Relaxed crystal structures

La8Ti7TcSb8O48 (P312), relaxed in r2SCAN:
{"group": "P312", "cell": {"a": 10.47, "c": 10.369}, "sites": [["La", "2g", 0, 0, 0.2504], ["La", "6l", 0.4977, -0.0026, 0.2505], ["Tc", "1e", "2/3", "1/3", 0], ["Ti", "3j", 0.1667, 0.8333, 0], ["Ti", "1f", "2/3", "1/3", 0.5], ["Ti", "3k", 0.1663, 0.8337, 0.5], ["Sb", "1c", "1/3", "2/3", 0], ["Sb", "3j", 0.8345, 0.1655, 0], ["Sb", "1d", "1/3", "2/3", 0.5], ["Sb", "3k", 0.833, 0.167, 0.5], ["O", "6l", 0.0017, 0.1872, 0.8944], ["O", "6l", 0.4974, 0.1805, 0.8952], ["O", "6l", 0.0012, 0.6891, 0.8936], ["O", "6l", 0.5009, 0.6882, 0.8944], ["O", "6l", 0.0008, 0.1878, 0.3947], ["O", "6l", 0.5011, 0.1875, 0.3945], ["O", "6l", 0.0009, 0.6875, 0.3947], ["O", "6l", 0.501, 0.6889, 0.3943]]}

La8Ti7WMoSb7O48 (P312), relaxed in r2SCAN:
{"group": "P312", "cell": {"a": 10.482, "c": 10.355}, "sites": [["La", "2g", 0, 0, 0.2508], ["La", "6l", 0.5003, 0.0023, 0.2506], ["Mo", "1e", "2/3", "1/3", 0], ["Ti", "3j", 0.1661, 0.8339, 0], ["Ti", "1f", "2/3", "1/3", 0.5], ["Ti", "3k", 0.167, 0.833, 0.5], ["W", "1c", "1/3", "2/3", 0], ["Sb", "3j", 0.8348, 0.1652, 0], ["Sb", "1d", "1/3", "2/3", 0.5], ["Sb", "3k", 0.8335, 0.1665, 0.5], ["O", "6l", 0.0036, 0.1862, 0.8953], ["O", "6l", 0.4909, 0.1748, 0.8932], ["O", "6l", 0.0038, 0.6891, 0.8945], ["O", "6l", 0.4945, 0.6879, 0.8958], ["O", "6l", 0.001, 0.1882, 0.3944], ["O", "6l", 0.501, 0.1882, 0.3945], ["O", "6l", 0.0009, 0.6876, 0.3947], ["O", "6l", 0.5009, 0.6884, 0.3941]]}

La6ThTi4TcSb6O36 (P321), relaxed in r2SCAN:
{"group": "P321", "cell": {"a": 9.209, "c": 10.32}, "sites": [["La", "6g", 0.6532, -0.0033, 0.2471], ["Tc", "1a", 0, 0, 0], ["Ti", "2d", "1/3", "2/3", -0.0088], ["Th", "1b", 0, 0, 0.5], ["Ti", "2d", "1/3", "2/3", 0.4919], ["Sb", "3e", 0.3333, 0, 0], ["Sb", "3f", 0.3498, 0, 0.5], ["O", "6g", 0.878, 0.7853, 0.8969], ["O", "6g", 0.2051, 0.4603, 0.8893], ["O", "6g", 0.5431, 0.1288, 0.8992], ["O", "6g", 0.8528, 0.755, 0.3874], ["O", "6g", 0.2001, 0.4643, 0.3859], ["O", "6g", 0.5617, 0.128, 0.4027]]}

La8Ti7SnRuSb7O48 (P312), relaxed in r2SCAN:
{"group": "P312", "cell": {"a": 10.469, "c": 10.379}, "sites": [["La", "2g", 0, 0, 0.2486], ["La", "6l", 0.4953, -0.0075, 0.2513], ["Ru", "1e", "2/3", "1/3", 0], ["Ti", "3j", 0.1691, 0.8309, 0], ["Ti", "1f", "2/3", "1/3", 0.5], ["Ti", "3k", 0.1655, 0.8345, 0.5], ["Sn", "1c", "1/3", "2/3", 0], ["Sb", "3j", 0.8355, 0.1645, 0], ["Sb", "1d", "1/3", "2/3", 0.5], ["Sb", "3k", 0.8326, 0.1674, 0.5], ["O", "6l", -0.0001, 0.1857, 0.8938], ["O", "6l", 0.503, 0.1861, 0.8969], ["O", "6l", -0.0006, 0.6852, 0.8951], ["O", "6l", 0.5081, 0.6922, 0.8906], ["O", "6l", 0.0007, 0.1881, 0.3949], ["O", "6l", 0.5014, 0.1869, 0.3944], ["O", "6l", 0.0007, 0.6873, 0.3948], ["O", "6l", 0.501, 0.6896, 0.3943]]}

La8Ti8WTcSb6O48 (P312), relaxed in r2SCAN:
{"group": "P312", "cell": {"a": 10.429, "c": 10.384}, "sites": [["La", "2g", 0, 0, 0.2438], ["La", "6l", 0.5019, 0.0028, 0.2454], ["Ti", "1e", "2/3", "1/3", 0], ["Ti", "3j", 0.172, 0.828, 0], ["Ti", "1f", "2/3", "1/3", 0.5], ["Ti", "3k", 0.1662, 0.8338, 0.5], ["Tc", "1c", "1/3", "2/3", 0], ["Sb", "3j", 0.8352, 0.1648, 0], ["W", "1d", "1/3", "2/3", 0.5], ["Sb", "3k", 0.8332, 0.1668, 0.5], ["O", "6l", 0.0009, 0.1868, 0.894], ["O", "6l", 0.5003, 0.1888, 0.8944], ["O", "6l", 0.0016, 0.6863, 0.8948], ["O", "6l", 0.5028, 0.6856, 0.8935], ["O", "6l", 0.0017, 0.1886, 0.3951], ["O", "6l", 0.5009, 0.1881, 0.394], ["O", "6l", 0.0025, 0.6856, 0.3966], ["O", "6l", 0.495, 0.6888, 0.3955]]}

La7RhTi7NbSb8O48 (P3), relaxed in r2SCAN:
{"group": "P3", "cell": {"a": 10.459, "c": 10.221}, "sites": [["Rh", "1a", 0, 0, -0.0044], ["La", "3d", 0.512, 0.024, -0.0027], ["La", "1a", 0, 0, 0.5023], ["La", "3d", 0.4828, -0.0318, 0.5043], ["Nb", "1c", "2/3", "1/3", 0.2718], ["Ti", "3d", 0.1759, 0.8426, 0.2382], ["Ti", "1c", "2/3", "1/3", 0.7347], ["Ti", "3d", 0.1551, 0.8253, 0.7615], ["Sb", "1b", "1/3", "2/3", 0.2412], ["Sb", "3d", 0.8304, 0.1542, 0.2479], ["Sb", "1b", "1/3", "2/3", 0.7602], ["Sb", "3d", 0.8431, 0.1749, 0.7494], ["O", "3d", -0.0028, 0.1819, 0.1359], ["O", "3d", 0.4994, 0.2039, 0.1449], ["O", "3d", 0.0097, 0.6864, 0.1447], ["O", "3d", 0.4989, 0.676, 0.1391], ["O", "3d", 0.0088, 0.1925, 0.6448], ["O", "3d", 0.5019, 0.1759, 0.6425], ["O", "3d", -0.0084, 0.6824, 0.6469], ["O", "3d", 0.5024, 0.7068, 0.6449], ["O", "3d", 0.8202, 1.0061, 0.8604], ["O", "3d", 0.7965, 0.4999, 0.8572], ["O", "3d", 0.3125, 0.989, 0.8551], ["O", "3d", 0.3244, 0.5005, 0.8608], ["O", "3d", 0.8105, 0.9901, 0.3537], ["O", "3d", 0.8243, 0.5033, 0.3603], ["O", "3d", 0.3181, 1.0079, 0.3509], ["O", "3d", 0.2964, 0.4974, 0.3549]]}

La8Ti7TcSb8O48 (P312), relaxed in r2SCANh:
{"group": "P312", "cell": {"a": 10.437, "c": 10.358}, "sites": [["La", "2g", 0, 0, 0.2503], ["La", "6l", 0.4979, -0.0025, 0.2506], ["Tc", "1e", "2/3", "1/3", 0], ["Ti", "3j", 0.1667, 0.8333, 0], ["Ti", "1f", "2/3", "1/3", 0.5], ["Ti", "3k", 0.1663, 0.8337, 0.5], ["Sb", "1c", "1/3", "2/3", 0], ["Sb", "3j", 0.8345, 0.1655, 0], ["Sb", "1d", "1/3", "2/3", 0.5], ["Sb", "3k", 0.833, 0.167, 0.5], ["O", "6l", 0.0016, 0.1873, 0.8948], ["O", "6l", 0.4971, 0.1805, 0.8955], ["O", "6l", 0.0011, 0.6891, 0.8941], ["O", "6l", 0.5008, 0.6882, 0.8948], ["O", "6l", 0.0007, 0.1878, 0.3951], ["O", "6l", 0.501, 0.1875, 0.3949], ["O", "6l", 0.0007, 0.6876, 0.3951], ["O", "6l", 0.5009, 0.6889, 0.3947]]}

La6Ti5TcSb5AsO36 (C2), relaxed in r2SCAN:
{"group": "C2", "cell": {"a": 15.622, "b": 9.014, "c": 10.36, "beta": 89.91}, "sites": [["La", "4c", -0.0011, 0.6624, 0.2488], ["La", "4c", 0.3332, 0.6667, 0.2488], ["La", "4c", 0.1681, 0.1781, 0.2484], ["Tc", "2a", 0, 0.0115, 0], ["Ti", "4c", 0.3373, 0.9975, -0.003], ["Ti", "2b", 0, 0.0015, 0.5], ["Ti", "4c", 0.3329, 0.0028, 0.4967], ["As", "2a", 0, 0.339, 0], ["Sb", "4c", 0.1675, 0.8339, -0.0014], ["Sb", "2b", 0, 0.3346, 0.5], ["Sb", "4c", 0.1662, 0.8364, 0.4965], ["O", "4c", 0.8902, 0.9919, 0.899], ["O", "4c", 0.0444, 0.1858, 0.9013], ["O", "4c", 0.0615, 0.8562, 0.8936], ["O", "4c", 0.2348, 0.9716, 0.8872], ["O", "4c", 0.3755, 0.1688, 0.8925], ["O", "4c", 0.4044, 0.8545, 0.8967], ["O", "4c", 0.5574, 0.9759, 0.9021], ["O", "4c", 0.7043, 0.1611, 0.8933], ["O", "4c", 0.7261, 0.8513, 0.8987], ["O", "4c", 0.8958, 0.9832, 0.3961], ["O", "4c", 0.0424, 0.1673, 0.3939], ["O", "4c", 0.0607, 0.8546, 0.3927], ["O", "4c", 0.2291, 0.9838, 0.3908], ["O", "4c", 0.3751, 0.1696, 0.3946], ["O", "4c", 0.3959, 0.8576, 0.3917], ["O", "4c", 0.564, 0.9811, 0.395], ["O", "4c", 0.7092, 0.1673, 0.3939], ["O", "4c", 0.7292, 0.8575, 0.3978]]}

La6Ti4TcSb6SiO36 (P3), relaxed in r2SCAN:
{"group": "P3", "cell": {"a": 9.006, "c": 10.378}, "sites": [["La", "3d", 0.6607, 0.0074, 0.249], ["La", "3d", 0.6642, -0.0066, 0.7516], ["Tc", "1a", 0, 0, 0.0017], ["Si", "1b", "1/3", "2/3", -0.001], ["Ti", "1c", "2/3", "1/3", 0.0007], ["Ti", "1a", 0, 0, 0.4959], ["Ti", "1b", "1/3", "2/3", 0.4968], ["Ti", "1c", "2/3", "1/3", 0.5092], ["Sb", "3d", 0.3352, 0.9894, 0.0018], ["Sb", "3d", 0.3321, 0.0001, 0.5011], ["O", "3d", 0.8664, 0.7853, 0.8953], ["O", "3d", 0.2235, 0.4767, 0.8994], ["O", "3d", 0.548, 0.1238, 0.8984], ["O", "3d", 0.7817, 0.8795, 0.1052], ["O", "3d", 0.4634, 0.1944, 0.1129], ["O", "3d", 0.1433, 0.5631, 0.098], ["O", "3d", 0.8783, 0.7906, 0.3947], ["O", "3d", 0.2088, 0.4578, 0.3931], ["O", "3d", 0.5426, 0.1279, 0.3981], ["O", "3d", 0.7933, 0.8774, 0.6057], ["O", "3d", 0.4574, 0.2092, 0.6097], ["O", "3d", 0.1266, 0.5423, 0.6059]]}
